Relaxed surfaces of MnGa (P4/mmm)

Miller indices refer to the conventional cell with roughly a = 2.8 Å, c = 3.7 Å. A slab's termination, or an adsorbate's site, needn't be the most stable one. Unless it was free, the lattice is the bulk crystal's, which may come from another functional.

A (101) slab (10 Ga and 10 Mn atoms), relaxed in r2SCAN:
20
Lattice="2.78 0 0 0 9.1831 0 0 0 23.1301" pbc="T T F"
Ga 1.39 2.305 6.956
Ga 1.39 6.896 6.956
Mn 0 0.009 7.096
Mn 0 4.601 7.096
Ga 1.39 0.671 9.321
Ga 1.39 5.263 9.321
Mn 0 2.946 9.372
Mn 0 7.538 9.372
Mn 0 1.225 11.565
Ga 1.39 3.521 11.565
Mn 0 5.817 11.565
Ga 1.39 8.112 11.565
Ga 1.39 1.779 13.809
Mn 0 4.096 13.758
Ga 1.39 6.371 13.809
Mn 0 8.687 13.758
Mn 0 2.441 16.034
Mn 0 7.033 16.034
Ga 1.39 0.146 16.174
Ga 1.39 4.737 16.174

A (110) slab (12 Ga and 12 Mn atoms), relaxed in r2SCAN:
24
Lattice="3.9315 0 0 0 7.3086 0 0 0 24.1088" pbc="T T F"
Mn 1.966 0 7.022
Mn 1.966 3.654 7.022
Ga 0 1.827 7.064
Ga 0 5.481 7.064
Mn 0 0 9.106
Ga 1.966 1.827 9.063
Mn 0 3.654 9.106
Ga 1.966 5.481 9.063
Mn 1.966 0 11.089
Ga 0 1.827 11.06
Mn 1.966 3.654 11.089
Ga 0 5.481 11.06
Mn 0 0 13.02
Ga 1.966 1.827 13.049
Mn 0 3.654 13.02
Ga 1.966 5.481 13.049
Mn 1.966 0 15.003
Ga 0 1.827 15.046
Mn 1.966 3.654 15.003
Ga 0 5.481 15.046
Ga 1.966 1.827 17.044
Ga 1.966 5.481 17.044
Mn 0 0 17.087
Mn 0 3.654 17.087

A (100) slab (8 Ga and 8 Mn atoms), relaxed in r2SCAN:
16
Lattice="2.78 0 0 0 7.3086 0 0 0 25.4" pbc="T T F"
Mn 0 3.654 7.272
Ga 1.39 1.777 8.418
Ga 1.39 5.531 8.418
Mn 0 0 9.785
Mn 0 3.654 10.035
Ga 1.39 1.808 11.287
Ga 1.39 5.501 11.287
Mn 0 0 12.654
Mn 0 3.654 12.746
Ga 1.39 1.846 14.113
Ga 1.39 5.462 14.113
Mn 0 0 15.365
Mn 0 3.654 15.615
Ga 1.39 1.877 16.982
Ga 1.39 5.432 16.982
Mn 0 0 18.128

A (201) slab (16 Ga and 16 Mn atoms, net moment 0.1 μB), relaxed in r2SCAN:
32
Lattice="2.78 0 0 0 15.6389 0 0 0 24.6735" pbc="T T F"
Mn 0 3.324 7.243
Ga 1.39 1.159 7.699
Ga 1.39 8.916 7.706
Mn 0 6.754 8.319
Mn 0 14.686 8.475
Ga 1.39 12.491 8.923
Ga 1.39 4.619 9.047
Mn 0 10.278 9.514
Mn 0 2.425 9.865
Ga 1.39 8.042 10.293
Ga 1.39 0.275 10.454
Mn 0 5.805 11.02
Mn 0 13.738 11.113
Ga 1.39 11.479 11.528
Ga 1.39 3.629 11.76
Mn 0 9.288 12.231
Mn 0 1.409 12.442
Ga 1.39 7.068 12.914
Ga 1.39 14.857 13.145
Mn 0 12.597 13.56
Mn 0 4.892 13.654
Ga 1.39 10.422 14.22
Ga 1.39 2.656 14.38
Mn 0 8.272 14.808
Mn 0 0.419 15.159
Ga 1.39 6.079 15.626
Ga 1.39 13.845 15.75
Mn 0 11.65 16.199
Mn 0 3.943 16.355
Ga 1.39 1.781 16.967
Ga 1.39 9.538 16.974
Mn 0 7.373 17.431
